Relaxed surfaces of TaPt10Cu4 (I4/m)

Miller indices refer to the conventional cell with roughly a = 6.3 Å, c = 10.9 Å. A slab's termination, or an adsorbate's site, needn't be the most stable one. Unless it was free, the lattice is the bulk crystal's, which may come from another functional.

A (001) slab (8 Cu, 20 Pt and 2 Ta atoms), relaxed in RPBE:
30
Lattice="6.2545 0 0 0 6.2545 0 0 0 24.5461" pbc="T T F"
Pt 0 0 7.587
Pt 3.786 1.24 7.562
Pt 1.24 2.469 7.562
Pt 5.014 3.786 7.562
Pt 2.469 5.014 7.562
Ta 3.127 3.127 9.267
Cu 1.859 0.581 9.379
Cu 5.674 1.859 9.379
Cu 0.581 4.395 9.379
Cu 4.395 5.674 9.379
Pt 3.763 1.255 11.207
Pt 1.255 2.492 11.207
Pt 5 3.763 11.207
Pt 2.492 5 11.207
Pt 0 0 11.294
Pt 1.873 0.636 13.339
Pt 5.619 1.873 13.339
Pt 3.127 3.127 13.252
Pt 0.636 4.382 13.339
Pt 4.382 5.619 13.339
Cu 3.708 1.268 15.167
Cu 1.268 2.547 15.167
Cu 4.986 3.708 15.167
Cu 2.547 4.986 15.167
Ta 0 0 15.279
Pt 1.887 0.658 16.984
Pt 5.596 1.887 16.984
Pt 3.127 3.127 16.959
Pt 0.658 4.367 16.984
Pt 4.367 5.596 16.984

A (001) slab with O added as an adsorbate (8 Cu, 1 O, 20 Pt and 2 Ta atoms), relaxed in RPBE with the first 15 atoms held:
31
Lattice="6.2545 0 0 0 6.2545 0 0 0 24.5461" pbc="T T F"
Pt 0 0 6.337
Pt 3.786 1.24 6.312
Pt 1.24 2.469 6.312
Pt 5.014 3.786 6.312
Pt 2.469 5.014 6.312
Ta 3.127 3.127 8.017
Cu 1.859 0.581 8.129
Cu 5.674 1.859 8.129
Cu 0.581 4.395 8.129
Cu 4.395 5.674 8.129
Pt 0 0 10.044
Pt 3.763 1.255 9.957
Pt 1.255 2.492 9.957
Pt 5 3.763 9.957
Pt 2.492 5 9.957
Pt 3.134 3.123 12.007
Pt 1.877 0.631 12.087
Pt 5.62 1.876 12.084
Pt 0.634 4.374 12.083
Pt 4.379 5.62 12.1
Cu 3.717 1.26 13.932
Cu 1.295 2.551 13.911
Cu 4.959 3.714 13.922
Cu 2.562 4.979 13.932
Ta 0.015 0.003 13.98
Pt 1.896 0.685 15.721
Pt 5.619 1.856 15.7
Pt 0.642 4.383 15.687
Pt 3.058 3.113 15.856
Pt 4.37 5.709 15.882
O 4.179 4.165 17.075

A (001) slab with O added as an adsorbate (8 Cu, 1 O, 20 Pt and 2 Ta atoms), relaxed in RPBE with the first 15 atoms held:
31
Lattice="6.2545 0 0 0 6.2545 0 0 0 24.5461" pbc="T T F"
Pt 0 0 6.337
Pt 3.786 1.24 6.312
Pt 1.24 2.469 6.312
Pt 5.014 3.786 6.312
Pt 2.469 5.014 6.312
Ta 3.127 3.127 8.017
Cu 1.859 0.581 8.129
Cu 5.674 1.859 8.129
Cu 0.581 4.395 8.129
Cu 4.395 5.674 8.129
Pt 0 0 10.044
Pt 3.763 1.255 9.957
Pt 1.255 2.492 9.957
Pt 5 3.763 9.957
Pt 2.492 5 9.957
Pt 3.127 3.127 11.974
Pt 1.866 0.629 12.096
Pt 5.624 1.866 12.096
Pt 0.629 4.388 12.095
Pt 4.387 5.624 12.095
Cu 3.735 1.273 13.879
Cu 1.273 2.518 13.879
Cu 4.979 3.736 13.88
Cu 2.517 4.98 13.879
Ta 6.253 0 14.033
Pt 3.127 3.126 15.684
Pt 2.02 0.711 15.751
Pt 5.544 2.025 15.754
Pt 0.712 4.23 15.753
Pt 4.225 5.542 15.756
O 6.244 6.25 16.18

A (001) slab with OH added as an adsorbate (8 Cu, 1 H, 1 O, 20 Pt and 2 Ta atoms), relaxed in RPBE with the first 15 atoms held:
32
Lattice="6.2545 0 0 0 6.2545 0 0 0 24.5461" pbc="T T F"
Pt 0 0 6.337
Pt 3.786 1.24 6.312
Pt 1.24 2.469 6.312
Pt 5.014 3.786 6.312
Pt 2.469 5.014 6.312
Ta 3.127 3.127 8.017
Cu 1.859 0.581 8.129
Cu 5.674 1.859 8.129
Cu 0.581 4.395 8.129
Cu 4.395 5.674 8.129
Pt 0 0 10.044
Pt 3.763 1.255 9.957
Pt 1.255 2.492 9.957
Pt 5 3.763 9.957
Pt 2.492 5 9.957
Pt 3.137 3.135 11.994
Pt 1.872 0.641 12.088
Pt 5.619 1.867 12.09
Pt 0.646 4.376 12.097
Pt 4.389 5.622 12.089
Cu 3.685 1.267 13.9
Cu 1.278 2.546 13.916
Cu 5.025 3.728 13.897
Cu 2.522 5 13.912
Ta 6.249 0.006 14.006
Pt 5.591 1.889 15.7
Pt 3.171 3.14 15.667
Pt 4.361 5.612 15.694
Pt 1.917 0.737 15.797
Pt 0.624 4.295 15.801
O 1.252 5.651 17.358
H 0.41 6.061 17.641

A (001) slab with OH added as an adsorbate (8 Cu, 1 H, 1 O, 20 Pt and 2 Ta atoms), relaxed in RPBE with the first 15 atoms held:
32
Lattice="6.2545 0 0 0 6.2545 0 0 0 24.5461" pbc="T T F"
Pt 0 0 6.337
Pt 3.786 1.24 6.312
Pt 1.24 2.469 6.312
Pt 5.014 3.786 6.312
Pt 2.469 5.014 6.312
Ta 3.127 3.127 8.017
Cu 1.859 0.581 8.129
Cu 5.674 1.859 8.129
Cu 0.581 4.395 8.129
Cu 4.395 5.674 8.129
Pt 0 0 10.044
Pt 3.763 1.255 9.957
Pt 1.255 2.492 9.957
Pt 5 3.763 9.957
Pt 2.492 5 9.957
Pt 3.127 3.127 12.005
Pt 1.878 0.626 12.093
Pt 5.627 1.877 12.088
Pt 0.628 4.376 12.089
Pt 4.376 5.629 12.094
Cu 3.697 1.317 13.923
Cu 1.304 2.556 13.921
Cu 4.952 3.701 13.919
Cu 2.554 4.938 13.924
Ta 0.002 6.252 13.976
Pt 1.874 0.627 15.709
Pt 5.631 1.877 15.707
Pt 0.62 4.38 15.714
Pt 4.373 5.633 15.709
Pt 3.14 3.131 15.878
O 3.022 3.099 17.863
H 3.784 3.6 18.21
